Relaxed structures: amorphous SiO2/HfO2 with an oxide layer of 75% Ba and 25% In

Each slab has the added oxide between SiO2 below and HfO2 above. Learned potentials melted, quenched and relaxed it. DFT then relaxed only its middle, for up to 12 steps.

A slab (Ba6Hf24In2O105Si24), relaxed in r2SCAN:
161
Lattice="10.5 0 0 0 10.5 0 0 0 30" pbc="T T F"
O 4.412 6.795 5.477
O 7.144 5.593 5.578
O 6.762 8.245 5.616
O 9.366 8.758 5.625
O 7.743 0.365 5.81
O 1.712 7.989 5.807
O 1.966 5.513 6.013
Si 6.051 6.814 5.992
O 9.973 4.476 6.059
Si 2.872 6.86 6.197
Si 7.913 9.271 6.205
O 7.751 3.126 6.355
Si 8.308 4.665 6.381
Si 0.274 8.526 6.445
O 5.55 1.588 6.486
Si 7.18 1.645 6.686
Si 0.908 4.649 6.918
O 0.64 10.018 6.936
O 3.124 0.401 7.037
O 1.903 3.441 7.441
Si 4.538 0.977 7.604
O 5.881 6.712 7.603
O 10.245 7.582 7.644
O 8.402 5.485 7.779
O 3.268 7.054 7.775
Si 1.796 0.036 7.907
O 7.734 9.245 7.854
O 4.245 4.676 7.979
O 7.498 1.3 8.264
O 0.429 5.288 8.351
Si 4.544 6.226 8.361
Si 9.655 6.299 8.429
Si 3.195 3.532 8.453
O 5.365 10.351 8.454
O 4.045 2.17 8.562
O 1.057 1.199 8.801
Si 6.973 10.341 8.812
O 2.264 9.379 8.952
O 9.097 6.789 9.829
O 4.883 6.554 9.903
O 2.819 3.931 9.986
O 9.661 10.072 10.033
Si 0.253 0.81 10.135
O 7.099 10.136 10.387
O 9.886 2.089 10.559
Si 2.113 9.279 10.63
O 1.408 0.178 11.096
O 1.136 8.072 11.182
Si 8.51 9.892 11.176
Si 8.575 6.865 11.331
Si 5.459 6.257 11.391
O 3.531 9.175 11.38
Si 2.999 4.493 11.501
O 7.129 6.074 11.503
O 1.978 5.724 11.663
O 4.61 4.886 11.773
O 8.414 8.408 11.795
Si 9.347 2.07 12.116
O 9.844 6.306 12.218
Si 0.942 6.824 12.222
O 8.673 0.529 12.307
O 8.239 3.135 12.437
O 5.182 7.475 12.376
O 2.603 3.337 12.536
Ba 5.769 1.962 12.692
Si 4.392 8.871 12.757
O 0.254 2.048 12.871
O 5.323 10.046 13.249
Si 1.48 2.79 13.626
O 1.238 7.138 13.781
O 3.424 8.519 14.029
Ba 8.138 4.851 14.346
O 2.299 1.744 14.533
O 0.729 3.783 14.649
O 3.545 5.915 14.66
Si 2.67 7.21 14.729
O 6.482 2.844 14.815
O 9.929 1.317 15.88
In 7.935 1.991 16.118
Ba 10.344 9.222 16.102
O 2.135 7.634 16.191
Ba 4.73 9.856 16.209
Hf 1.25 2.017 16.286
Ba 4.74 4.42 16.394
O 8.593 7.215 16.446
Ba 0.359 5.533 16.451
O 8.359 3.927 16.672
O 2.227 0.353 16.788
O 7.068 0.314 16.853
O 2.334 3.594 16.973
O 6.061 2.794 18.288
O 3.986 6.047 18.344
Hf 8.007 7.255 18.314
O 9.033 9.18 18.366
O 0.858 1.899 18.476
O 9.205 5.538 18.471
O 6.608 5.673 18.458
O 6.455 8.803 18.516
O 8.572 1.952 18.64
O 1.125 8.932 18.568
Hf 7.828 3.947 18.699
Hf 7.669 0.096 18.769
Hf 2.231 0.231 18.801
O 1.37 5.667 18.758
O 3.72 9.281 18.808
In 2.406 3.674 19.012
Hf 2.573 7.357 18.975
O 3.579 1.622 19.241
Hf 5.254 2.366 20.048
Hf 5.2 5.697 20.019
Hf 10.12 2.011 20.131
Hf 10.37 5.577 20.143
O 9.181 7.332 20.136
Hf 5.25 8.882 20.147
Hf 10.275 9.02 20.129
O 4.038 4.016 20.2
O 6.182 0.357 20.316
O 9.183 3.821 20.262
O 9.087 0.22 20.392
O 3.918 7.335 20.484
O 1.185 0.293 20.564
O 1.119 3.737 20.608
O 6.543 3.948 20.57
O 6.459 7.318 20.622
O 1.218 7.377 20.614
O 0.039 2.093 22.232
O 0.038 5.592 22.232
O 0.038 9.093 22.232
O 5.285 2.095 22.256
O 5.285 5.594 22.255
O 5.284 9.093 22.256
O 2.567 2.087 22.441
O 7.812 2.096 22.439
O 2.566 5.588 22.438
O 7.811 5.593 22.44
O 2.567 9.089 22.441
O 7.81 9.094 22.442
Hf 1.453 0.338 22.72
Hf 6.697 0.345 22.737
Hf 1.453 3.838 22.717
Hf 6.697 3.844 22.738
Hf 1.452 7.339 22.717
Hf 6.697 7.343 22.737
Hf 4.032 2.087 23.839
Hf 9.289 2.093 23.819
Hf 4.031 5.588 23.837
Hf 9.289 5.592 23.819
Hf 4.033 9.088 23.839
Hf 9.288 9.092 23.819
O 0.08 0.343 24.187
O 5.328 0.342 24.211
O 0.083 3.84 24.188
O 5.328 3.841 24.213
O 0.082 7.343 24.186
O 5.328 7.339 24.212
O 2.884 0.338 24.26
O 8.141 0.346 24.254
O 2.885 3.838 24.255
O 8.143 3.845 24.255
O 2.884 7.337 24.255
O 8.143 7.343 24.254

A slab (Ba6Hf24In2O105Si24), relaxed in r2SCAN:
161
Lattice="10.5 0 0 0 10.5 0 0 0 29" pbc="T T F"
O 4.008 6.889 5.148
O 0.987 2.714 5.286
O 1.86 5.415 5.274
O 1.375 8.033 5.332
O 0.278 0.039 5.478
O 5.607 4.732 5.518
O 6.736 7.254 5.532
Si 2.464 6.873 5.744
O 9.162 8.438 5.686
Si 5.41 6.345 5.842
O 5.872 1.86 5.869
Si 0.933 4.253 5.907
O 9.908 4.815 6.013
Si 0.179 8.973 5.985
Si 1.073 1.298 6.137
O 6.916 9.828 6.131
Si 6.163 3.413 6.335
Si 7.649 8.38 6.323
O 2.594 0.757 6.358
O 7.766 3.491 6.354
Si 6.219 0.589 6.866
Si 8.824 4.387 7.153
O 1.383 4.031 7.437
O 5.21 6.527 7.44
O 2.664 7.051 7.364
O 4.829 0.07 7.562
O 0.377 8.959 7.583
O 0.527 1.597 7.667
Si 3.307 0.58 7.813
O 5.564 3.476 7.836
O 8.032 5.595 7.833
O 7.77 8.082 7.934
O 7.292 1.156 7.978
Si 3.836 6.4 8.291
O 3.392 2.081 8.436
Si 0.557 3.048 8.415
O 9.531 3.603 8.393
O 3.46 4.846 8.414
Si 4.21 3.451 8.7
O 2.446 10.055 8.776
Si 7.947 6.808 8.917
Si 0.787 9.498 9.012
O 9.885 10.429 9.292
Si 8.437 0.759 9.377
O 4.031 7.308 9.583
O 6.589 6.586 9.845
O 1.025 2.846 9.913
O 9.138 6.7 9.95
O 8.969 2.107 10.185
O 0.933 8.468 10.235
O 4.352 3.629 10.363
O 7.548 0.019 10.531
Si 5.247 7.102 10.617
O 2.211 5.458 10.82
Si 10.288 2.762 11.013
In 0.391 6.429 10.981
Ba 7.368 4.292 11.254
O 9.924 4.296 11.425
Si 3.51 4.72 11.387
O 5.525 8.423 11.42
O 4.757 5.872 11.584
O 4.172 0.247 11.97
Ba 1.718 10.243 12.086
Si 7.643 0.38 12.155
O 0.345 1.948 12.247
O 7.425 1.946 12.389
Si 5.01 9.508 12.549
O 9.03 10.251 12.763
O 3.314 4.095 12.853
O 0.33 6.685 13.049
O 6.463 10.133 13.028
Ba 5.157 2.214 13.35
O 6.431 4.582 13.66
O 4.192 8.732 13.682
Ba 0.517 3.88 13.937
Si 9.607 9.876 14.239
Ba 4.233 6.375 14.306
O 0.674 10.13 14.384
Si 10.059 6.897 14.467
O 9.269 8.313 14.554
O 8.973 5.686 14.681
Hf 7.339 4.692 15.326
O 8.852 0.267 15.399
O 8.564 2.953 15.572
O 0.688 6.704 15.651
O 5.743 2.987 15.913
O 6.182 6.244 15.989
O 1.854 3.719 16.099
Si 8.778 1.572 16.33
In 3.724 3.034 16.351
Ba 1.283 9.855 16.884
O 7.595 1.217 17.448
O 10.063 1.62 17.407
O 2.529 1.654 17.486
O 4.655 4.407 17.726
O 7.314 4.703 17.686
O 10.071 4.657 17.696
Hf 0.68 6.473 17.689
O 10.06 8.13 17.712
O 7.415 8.322 17.759
O 4.942 8.411 17.758
O 5.078 1.179 17.852
Hf 6.25 6.66 17.928
Hf 6.253 2.955 18.061
Hf 1.095 3.181 18.06
O 2.307 7.574 18.083
Hf 6.273 9.987 18.16
O 1.966 5.02 18.488
O 2.558 10.034 19.243
Hf 3.585 1.199 19.287
Hf 9.04 1.193 19.334
Hf 8.805 4.74 19.264
Hf 8.905 8.272 19.272
Hf 3.629 8.355 19.287
O 7.768 2.9 19.433
Hf 3.641 4.606 19.413
O 7.688 6.481 19.431
O 7.705 10.112 19.519
O 2.473 2.893 19.62
O 4.771 6.447 19.622
O 10.297 2.929 19.736
O 10.236 6.461 19.708
O 10.197 10.051 19.743
O 5.055 2.985 19.777
O 5.06 9.979 19.802
O 3.854 1.226 21.431
O 9.105 1.229 21.419
O 3.854 4.725 21.431
O 9.108 4.731 21.416
O 3.85 8.233 21.431
O 9.104 8.24 21.416
O 1.136 1.23 21.622
O 6.382 1.227 21.625
O 1.137 4.727 21.618
O 6.382 4.73 21.617
O 1.134 8.232 21.624
O 6.38 8.23 21.618
Hf 0.022 2.978 21.901
Hf 5.269 2.978 21.911
Hf 0.023 6.479 21.9
Hf 5.268 6.479 21.911
Hf 0.02 9.982 21.904
Hf 5.266 9.979 21.914
Hf 2.606 1.227 23.017
Hf 7.86 1.228 23.007
Hf 2.605 4.725 23.015
Hf 7.859 4.73 23.001
Hf 2.604 8.229 23.017
Hf 7.857 8.23 23.003
O 1.458 2.979 23.438
O 3.902 2.974 23.387
O 6.713 2.982 23.432
O 9.153 2.981 23.372
O 1.461 6.476 23.433
O 3.903 6.477 23.387
O 6.714 6.481 23.431
O 9.155 6.482 23.369
O 1.458 9.98 23.438
O 3.902 9.978 23.392
O 6.712 9.977 23.436
O 9.153 9.982 23.38

A slab (Ba6Hf24In2O105Si24), relaxed in r2SCAN:
161
Lattice="10.5 0 0 0 10.5 0 0 0 30" pbc="T T F"
O 7.545 0.778 5.496
O 10.329 0.141 5.612
O 1.851 8.677 5.724
O 4.796 1.503 5.84
O 2.401 5.958 5.942
O 2.276 0.732 5.99
O 6.737 3.185 6.008
Si 8.825 0.057 6.225
O 4.416 7.71 6.225
O 8.548 8.969 6.22
Si 6.364 1.635 6.253
Si 1.202 10.078 6.318
O 6.147 5.694 6.42
Si 2.773 7.508 6.378
O 2.776 3.269 6.5
Si 3.366 1.736 6.607
Si 2.027 4.667 6.91
O 0.393 4.509 6.956
Si 6.69 4.343 7.121
O 9.346 6.672 7.161
Si 5.548 6.995 7.182
Si 8.456 7.984 7.486
O 8.212 4.478 7.663
O 6.854 7.806 7.694
O 8.913 0.657 7.757
O 6.475 1.238 7.836
Si 9.656 5.201 7.772
O 0.888 9.844 7.908
O 2.497 7.604 7.977
O 3.584 1.217 8.123
O 5.593 3.934 8.263
O 2.55 5.073 8.398
O 4.798 6.534 8.542
Si 7.773 1.135 8.819
O 9.142 8.653 8.79
Si 3.217 6.475 8.888
Si 0.05 9.358 9.21
O 10.115 5.268 9.319
O 8.485 2.467 9.385
Si 3.821 1.399 9.7
Si 5.556 3.967 9.944
O 7.263 0.117 9.989
O 0.856 8.251 10.019
O 4.668 0.1 10.132
O 4.37 2.882 10.15
O 10.175 0.1 10.208
O 2.892 6.732 10.445
O 2.419 1.343 10.509
O 5.577 5.441 10.639
O 5.944 8.266 10.658
Si 10.496 4.816 10.813
Si 5.996 9.922 10.822
Si 8.28 2.916 10.909
O 6.696 3.261 10.961
O 1.052 3.591 10.951
Si 1.588 7.411 11.194
O 9.08 4.227 11.401
Si 6.04 6.859 11.497
Si 1.729 2.272 11.64
O 0.523 6.15 11.55
Si 9.845 0.471 11.757
O 8.667 1.679 11.861
O 7.455 6.585 12.195
O 0.643 1.279 12.337
O 5.916 10.286 12.366
O 1.769 8.312 12.469
O 4.96 6.798 12.728
O 9.35 9.831 12.714
O 2.744 2.631 12.841
Ba 6.731 4.55 13.528
O 2.62 5.837 13.5
Ba 3.391 10.118 13.493
Ba 9.731 7.524 13.617
O 0.004 4.336 13.997
Si 3.95 6.562 13.999
In 2.031 4.058 14.133
Ba 7.489 0.521 14.153
O 3.75 7.928 14.779
O 4.769 5.463 15.008
O 8.347 3.136 15.109
Si 9.61 4.175 15.319
O 5.303 0.062 15.445
O 8.17 8.95 15.536
O 8.981 5.655 15.694
O 2.645 3.62 16.067
O 5.794 2.83 16.185
O 2.772 0.899 16.265
Ba 5.534 8.191 16.485
O 10.356 0.432 16.642
O 10.418 3.534 16.563
Hf 4.443 4.24 16.702
Hf 4.612 1.077 16.904
Hf 1.161 1.924 16.869
In 7.801 2.714 17.129
Hf 9 9.544 17.158
O 10.224 7.882 17.433
Hf 8.879 6.417 17.649
O 7.649 0.642 17.738
O 4.843 5.761 17.897
O 7.787 4.653 18.026
O 7.607 7.837 18.04
O 4.316 2.887 18.285
O 4.79 10.159 18.263
O 1.317 1.907 18.737
O 8.964 2.55 18.962
Ba 1.255 9.067 19.445
O 8.996 9.515 19.396
O 3.571 7.802 19.518
O 8.913 6.363 19.738
Hf 8.113 0.918 19.81
Hf 4.726 6.206 19.796
Hf 8.148 4.127 20.004
Hf 4.705 9.378 20.097
O 6.679 2.451 20.151
Hf 7.942 8.037 20.21
Hf 4.519 3.063 20.305
O 6.036 7.696 20.283
O 3.446 4.894 20.526
Hf 0.83 2.457 20.565
O 10.093 4.166 20.641
O 6.326 5.029 20.616
O 6.611 10.195 20.635
O 3.082 10.226 20.71
O 10.026 0.89 20.756
O 2.861 2.304 20.796
O 1.25 3.712 22.292
O 4.752 3.711 22.29
O 8.254 3.713 22.288
O 1.244 8.963 22.285
O 4.753 8.961 22.285
O 8.263 8.963 22.285
O 1.251 0.99 22.479
O 4.752 0.987 22.481
O 8.254 0.99 22.476
O 1.249 6.237 22.481
O 4.75 6.236 22.482
O 8.251 6.239 22.477
Hf 2.998 5.122 22.775
Hf 6.501 5.123 22.772
Hf 9.999 5.121 22.773
Hf 2.999 10.376 22.768
Hf 6.504 10.374 22.767
Hf 10.002 10.371 22.77
Hf 1.251 2.456 23.874
Hf 4.752 2.458 23.872
Hf 8.254 2.457 23.87
Hf 1.248 7.71 23.869
Hf 4.751 7.709 23.868
Hf 8.253 7.709 23.868
O 9.997 3.749 24.246
O 3.001 3.752 24.247
O 6.503 3.751 24.243
O 2.997 9.002 24.236
O 6.504 9.002 24.236
O 10.002 9.001 24.248
O 3.001 1.31 24.296
O 6.503 1.309 24.295
O 10.001 1.306 24.297
O 2.999 6.562 24.297
O 6.501 6.561 24.295
O 9.998 6.557 24.297

A slab (Ba6Hf24In2O105Si24), relaxed in r2SCAN:
161
Lattice="10.5 0 0 0 10.5 0 0 0 30" pbc="T T F"
O 3.939 5.173 5.499
O 6.318 6.711 5.476
O 1.421 1.264 5.73
O 8.316 8.392 5.654
O 9.181 1.003 5.796
O 1.202 4.577 5.794
O 3.978 0.631 5.931
O 0.269 9.429 5.931
O 8.992 4.563 5.992
O 10.44 6.802 6.002
O 5.67 9.144 5.963
O 6.534 1.057 6.155
Si 5.37 5.598 6.168
Si 6.825 8.054 6.237
Si 0.126 0.5 6.313
O 6.305 4.277 6.324
Si 2.709 4.539 6.386
Si 9.786 8.22 6.361
Si 10.389 5.257 6.475
Si 5.329 0.082 6.605
Si 2.78 1.459 6.599
O 3.137 3.019 6.684
Si 7.97 1.132 6.877
Si 7.769 4.099 6.982
O 8.038 2.604 7.513
O 4.993 6.322 7.568
O 2.613 5.385 7.771
O 0.086 0.824 7.926
O 7.034 8.044 7.866
O 9.595 8.329 7.976
O 8.042 10.459 7.989
O 2.591 0.856 8.1
O 10.423 5.112 8.109
O 5.168 0.045 8.228
O 7.86 4.992 8.332
Si 3.793 6.082 8.611
Si 8.206 8.943 8.555
Si 1.27 0.757 9.027
Si 9.235 4.966 9.201
O 3.256 7.501 9.17
Si 5.255 0.099 9.836
O 4.241 5.149 9.851
O 9.521 3.635 10.048
O 8.176 8.673 10.133
O 9.244 6.243 10.194
O 5.004 9.079 10.334
O 6.705 0.526 10.383
O 0.982 0.401 10.489
O 4.19 1.152 10.462
Si 3.707 8.159 10.581
Si 9.121 7.637 11.049
O 0.064 8.417 10.97
O 2.535 9.034 11.18
Si 3.953 5.379 11.46
O 8.614 1.8 11.584
Si 9.052 3.348 11.587
O 4.185 7.02 11.626
Si 1.053 9.518 11.592
Si 7.246 0.998 11.851
O 7.673 4.182 11.88
O 2.467 5.057 11.867
Si 4.281 1.379 12.117
O 5.957 2.156 12.242
O 5.151 4.71 12.31
O 8.592 7.433 12.528
O 3.229 2.437 12.58
O 10.179 3.681 12.654
O 4.461 0.011 12.845
Si 6.372 3.772 12.795
O 7.479 10.456 12.977
In 1.687 3.638 13.126
Ba 6.097 8.337 13.145
O 0.882 9.992 13.056
O 6.738 3.735 14.314
Ba 9.185 5.548 14.637
Ba 9.35 9.604 14.69
O 1.294 4.629 14.924
Ba 3.05 9.421 14.893
O 5.096 7.399 15.224
O 1.724 2.124 15.273
O 0.119 7.455 15.407
O 5.63 9.925 15.427
O 3.752 4.019 15.695
Si 2.171 3.622 15.868
Ba 5.649 1.91 16.017
O 7.874 7.351 16.317
In 4.35 5.926 16.398
O 0.778 9.909 16.463
Hf 6.281 8.679 16.755
O 3.237 0.509 16.98
O 2.728 7.528 17.006
O 7.869 10.154 17.03
Hf 1.398 1.209 17.137
Hf 0.772 7.824 17.14
O 1.818 3.376 17.421
O 5.589 6.986 17.825
Hf 8.028 6.534 18.135
O 7.481 4.747 18.213
O 10.126 6.22 18.212
O 10.105 1.471 18.379
O 3.667 5.406 18.381
O 5.173 9.387 18.439
O 4.764 2.214 18.471
O 10.338 8.902 18.66
Hf 8.849 10.284 18.724
Hf 3.876 0.416 18.948
Hf 3.781 7.429 18.968
O 2.16 1.541 19.232
Hf 3.417 3.626 19.181
O 7.639 8.305 19.166
O 2.618 9.267 19.355
O 1.89 6.928 19.835
O 7.452 0.328 19.98
Ba 6.92 3.057 20.135
O 1.641 3.921 20.115
Hf 0.401 5.561 20.13
Hf 0.451 2.162 20.203
Hf 0.91 8.791 20.341
Hf 6.203 9.229 20.33
O 9.726 3.776 20.626
O 4.833 7.606 20.616
O 4.763 0.175 20.725
O 10.297 0.194 20.665
O 4.497 3.792 20.738
O 10.021 7.285 20.786
O 0.707 2.039 22.369
O 5.958 2.039 22.371
O 0.708 5.548 22.366
O 5.958 5.544 22.37
O 0.71 9.046 22.368
O 5.959 9.045 22.37
O 3.431 2.049 22.564
O 8.68 2.05 22.564
O 3.431 5.548 22.565
O 8.679 5.548 22.563
O 3.431 9.047 22.563
O 8.682 9.047 22.564
Hf 4.546 0.298 22.853
Hf 9.796 0.298 22.851
Hf 4.545 3.799 22.857
Hf 9.794 3.8 22.853
Hf 4.546 7.299 22.854
Hf 9.796 7.298 22.851
Hf 1.96 2.045 23.953
Hf 7.21 2.046 23.955
Hf 1.959 5.547 23.953
Hf 7.211 5.547 23.955
Hf 1.96 9.047 23.953
Hf 7.212 9.046 23.954
O 0.667 0.298 24.325
O 5.918 0.299 24.326
O 0.667 3.799 24.322
O 5.917 3.797 24.328
O 0.667 7.299 24.325
O 5.917 7.301 24.326
O 3.107 0.297 24.377
O 8.359 0.297 24.377
O 3.108 3.797 24.38
O 8.358 3.799 24.38
O 3.108 7.297 24.378
O 8.359 7.296 24.379

A slab (Ba6Hf24In2O105Si24), relaxed in r2SCAN:
161
Lattice="10.5 0 0 0 10.5 0 0 0 30" pbc="T T F"
O 1.486 5.811 5.414
O 1.448 0.438 5.707
O 2.027 2.975 5.67
O 0.643 8.482 5.77
O 9.312 0.175 6.088
O 3.98 1.221 6.085
Si 1.259 4.335 6.127
O 10.128 4.132 6.167
O 6.756 0.891 6.251
Si 1.515 7.2 6.323
O 5.111 9.277 6.331
Si 0.287 9.986 6.33
Si 2.407 1.551 6.403
O 3.102 7.544 6.537
Si 5.26 0.381 6.656
Si 8.188 0.898 7.063
Si 4.492 8.036 7.215
O 7.865 5.227 7.343
O 8.543 2.497 7.389
Si 9.067 4.085 7.422
O 5.612 6.841 7.41
O 1.867 4.511 7.63
O 0.76 6.857 7.729
O 2.063 1.444 8.034
O 0.387 9.993 7.953
Si 6.961 6.324 8.209
O 5.217 0.581 8.256
O 8.077 10.421 8.408
Si 0.943 5.465 8.55
O 7.754 7.709 8.642
O 10.018 4.666 8.673
O 4.125 8.691 8.671
Si 0.948 0.635 8.954
Si 7.702 9.162 9.335
Si 4.861 9.972 9.364
O 6.442 5.535 9.547
O 10.153 1.199 9.829
O 1.508 5.909 10.003
O 6.244 9.372 9.957
O 1.654 0.003 10.248
O 4.069 0.118 10.539
O 8.83 9.312 10.458
O 2.66 8.32 10.917
Si 9.428 0.225 11.01
Si 5.921 5.143 11.047
O 4.982 3.811 11.159
Si 1.709 7.062 11.227
Si 2.784 9.91 11.216
O 8.267 1.226 11.537
O 0.153 7.418 11.566
O 5.065 6.362 11.71
O 2.407 3.229 11.764
Ba 0.216 4.147 11.841
O 7.28 4.882 11.932
O 10.287 10.095 12.238
Si 3.861 3.419 12.342
O 2.469 6.195 12.352
O 5.944 0.287 12.596
O 3.136 10.315 12.738
Si 10.486 8.544 12.828
Si 7.34 1.127 12.899
Si 4.009 6.214 12.98
Si 4.487 0.55 13.338
O 4.253 2.141 13.271
O 6.879 2.648 13.263
Si 7.463 4.152 13.39
O 4.077 4.638 13.461
O 1.383 8.482 13.505
O 9.042 4.083 13.8
O 9.268 8.013 13.818
O 8.127 0.457 14.084
O 4.352 7.178 14.189
O 6.888 4.927 14.668
O 4.663 0.043 14.841
Ba 6.786 8.921 14.894
O 0.062 6.159 15.283
Si 9.738 7.574 15.406
Ba 2.569 8.931 15.561
Hf 8.84 4.808 15.784
Ba 9.941 0.987 16.062
O 8.353 6.919 16.116
O 10.377 8.835 16.082
Ba 5.596 1.993 16.244
O 10.448 3.689 16.224
Ba 4.97 5.631 16.287
In 1.442 5.012 16.485
O 7.362 0.129 16.745
O 7.786 3.494 16.823
O 3.119 3.771 16.821
O 2.52 6.705 16.986
O 1.916 0.358 17.113
O 6.263 8.683 18.403
O 6.619 5.225 18.546
O 9.179 5.354 18.503
O 9.141 1.609 18.622
O 4.047 1.756 18.619
Hf 7.581 10.439 18.638
O 6.614 1.872 18.684
In 7.705 7.07 18.685
O 8.934 8.826 18.679
Hf 2.93 3.521 18.817
O 4.038 5.35 18.802
O 3.439 8.806 18.77
Hf 2.572 0.269 18.874
Hf 7.863 3.508 18.853
O 1.452 4.96 19.022
Hf 2.666 6.9 18.985
O 1.545 2.178 19.429
O 0.926 7.274 19.887
O 0.911 10.273 19.921
Hf 10.3 5.444 20.126
Hf 10.309 1.586 20.206
Hf 5.107 8.77 20.151
Hf 5.304 1.762 20.272
Hf 5.41 5.307 20.291
Hf 10.111 8.788 20.264
O 6.299 10.446 20.293
O 6.327 7.093 20.426
O 9.384 3.54 20.508
O 6.517 3.56 20.492
O 9.008 0.028 20.747
O 3.834 0.097 20.711
O 3.91 3.504 20.664
O 3.8 7.027 20.72
O 9.053 6.984 20.717
O 10.252 1.785 22.349
O 5.005 1.775 22.361
O 5.009 5.278 22.359
O 10.254 5.282 22.353
O 5.01 8.77 22.364
O 10.257 8.779 22.354
O 2.478 1.77 22.545
O 2.479 5.27 22.547
O 7.725 1.785 22.553
O 7.727 5.287 22.558
O 2.483 8.769 22.552
O 7.727 8.782 22.556
Hf 3.595 0.021 22.843
Hf 8.84 0.034 22.836
Hf 3.595 3.522 22.838
Hf 8.84 3.534 22.838
Hf 3.597 7.018 22.842
Hf 8.842 7.034 22.842
Hf 1.005 1.773 23.933
Hf 6.257 1.78 23.947
Hf 1.006 5.27 23.936
Hf 6.256 5.28 23.949
Hf 1.007 8.771 23.938
Hf 6.258 8.777 23.951
O 4.959 0.027 24.322
O 10.209 0.034 24.307
O 4.962 3.53 24.316
O 10.213 3.53 24.309
O 4.959 7.022 24.324
O 10.211 7.028 24.315
O 2.15 0.02 24.361
O 7.402 0.031 24.366
O 2.154 3.519 24.36
O 7.405 3.531 24.369
O 2.152 7.018 24.361
O 7.404 7.034 24.375

A slab (Ba6Hf24In2O105Si24), relaxed in r2SCAN:
161
Lattice="10.5 0 0 0 10.5 0 0 0 30" pbc="T T F"
O 3.78 10.468 5.433
O 1.109 0.936 5.511
O 9.047 0.356 5.722
O 6.567 9.819 5.692
O 8.426 7.992 5.85
Si 2.573 0.771 6.192
Si 8.095 9.594 6.224
Si 10.237 1.318 6.346
O 6.473 6.124 6.348
O 10.096 2.97 6.357
Si 5.128 10.182 6.357
O 3.135 2.263 6.531
O 8.878 5.301 6.596
Si 7.968 6.648 6.706
O 5.051 3.951 6.876
O 5.435 1.147 7.039
O 4.681 8.892 7.242
Si 4.541 2.48 7.327
Si 9.962 4.317 7.319
Si 5.628 5.337 7.499
O 0.673 5.413 7.598
O 2.347 10.496 7.628
O 8.275 9.634 7.836
O 10.433 0.871 7.901
O 2.32 7.533 8.017
O 4.578 6.407 8.107
O 7.896 7.128 8.275
Si 3.906 7.888 8.256
Si 0.96 6.769 8.492
O 10.276 7.886 8.48
Si 1.273 0.52 8.732
O 6.603 4.826 8.698
O 9.624 3.639 8.766
Si 8.754 8.41 8.788
O 4.354 2.448 8.933
O 1.804 1.89 9.611
O 4.098 8.274 9.787
O 1.021 9.938 9.887
O 4.985 0.091 10.137
O 1.156 6.473 10.08
Si 4.932 1.68 10.233
Si 6.582 4.118 10.15
O 8.562 8.813 10.322
O 6.31 2.51 10.401
Si 9.479 3.502 10.353
O 3.055 4.232 10.846
O 8.069 4.185 10.788
Si 2.467 2.709 10.908
O 9.702 2.031 10.979
O 0.114 4.378 11.038
O 5.609 5.026 11.033
Si 4.334 9.316 10.971
O 3.827 1.912 11.404
Si 0.379 5.921 11.381
O 9.332 6.537 11.498
Si 1.251 9.708 11.485
Si 9.137 8.144 11.683
O 2.865 9.558 11.695
Si 4.163 4.995 11.844
O 0.207 8.53 11.912
O 5.497 8.93 11.988
O 1.515 2.633 12.217
O 3.729 6.467 12.262
O 0.658 0.351 12.446
Si 0.051 1.869 12.408
O 1.069 6.009 12.791
O 8.042 8.407 12.829
O 4.604 4.259 13.242
Si 6.428 8.713 13.308
Ba 7.51 5.26 13.365
O 9.736 2.282 13.671
O 5.975 7.303 13.988
In 4.001 6.256 14.338
O 6.407 9.936 14.316
Si 1.239 5.856 14.429
Ba 3.264 2.471 14.491
O 2.254 4.652 14.769
O 10.235 5.771 15.024
O 2.088 7.168 14.98
Ba 8.046 1.332 15.461
O 7.187 4.045 15.522
O 4.917 5.951 16.191
Ba 10.476 8.356 16.438
In 9.09 4.768 16.503
Ba 6.318 8.367 16.565
O 4.364 2.945 16.817
Hf 5.785 4.357 16.944
O 8.442 6.643 16.978
O 8.495 9.824 16.966
O 9.249 2.872 17.081
Ba 3.041 6.444 18.13
O 7.263 4.543 18.431
O 1.838 8.756 18.499
O 7.369 1.286 18.69
O 4.747 4.584 18.746
O 4.605 8.473 18.712
O 4.687 0.996 18.816
Hf 3.602 2.802 18.846
O 9.844 4.882 18.787
O 9.867 1.065 18.887
O 7.258 8.184 18.866
O 9.792 8.182 18.867
Hf 8.701 2.829 19.027
Hf 8.485 9.966 19.001
O 2.184 1.3 19.082
Hf 8.526 6.544 19.082
O 2.046 4 19.218
Hf 3.29 9.982 19.307
Hf 6.05 1.203 20.334
Hf 0.65 4.863 20.346
O 1.752 6.53 20.267
Hf 5.826 8.142 20.344
Hf 0.73 8.233 20.318
Hf 0.64 1.026 20.385
Hf 5.949 4.711 20.383
O 7.167 2.999 20.546
O 7.117 6.329 20.494
O 7.07 9.983 20.523
O 4.52 2.887 20.72
O 10.101 2.927 20.701
O 4.652 6.439 20.82
O 9.782 6.486 20.822
O 1.891 9.891 20.793
O 9.827 9.925 20.789
O 4.574 9.898 20.884
O 0.495 1.187 22.47
O 5.748 1.187 22.476
O 0.498 4.683 22.468
O 5.747 4.688 22.477
O 0.497 8.184 22.47
O 5.75 8.184 22.474
O 3.222 1.189 22.672
O 8.468 1.188 22.664
O 3.22 4.69 22.671
O 8.47 4.69 22.663
O 3.22 8.191 22.672
O 8.472 8.188 22.664
Hf 4.336 2.941 22.961
Hf 9.584 2.938 22.95
Hf 4.334 6.441 22.962
Hf 9.586 6.439 22.951
Hf 4.336 9.939 22.963
Hf 9.585 9.939 22.952
Hf 1.749 1.188 24.056
Hf 7.002 1.186 24.058
Hf 1.748 4.686 24.057
Hf 7.003 4.689 24.058
Hf 1.747 8.187 24.058
Hf 7.004 8.185 24.058
O 0.455 2.939 24.424
O 5.708 2.941 24.433
O 0.454 6.438 24.425
O 5.708 6.443 24.432
O 0.456 9.938 24.425
O 5.71 9.937 24.433
O 2.896 2.939 24.484
O 8.149 2.939 24.477
O 2.894 6.439 24.485
O 8.151 6.437 24.481
O 2.896 9.939 24.487
O 8.151 9.937 24.48
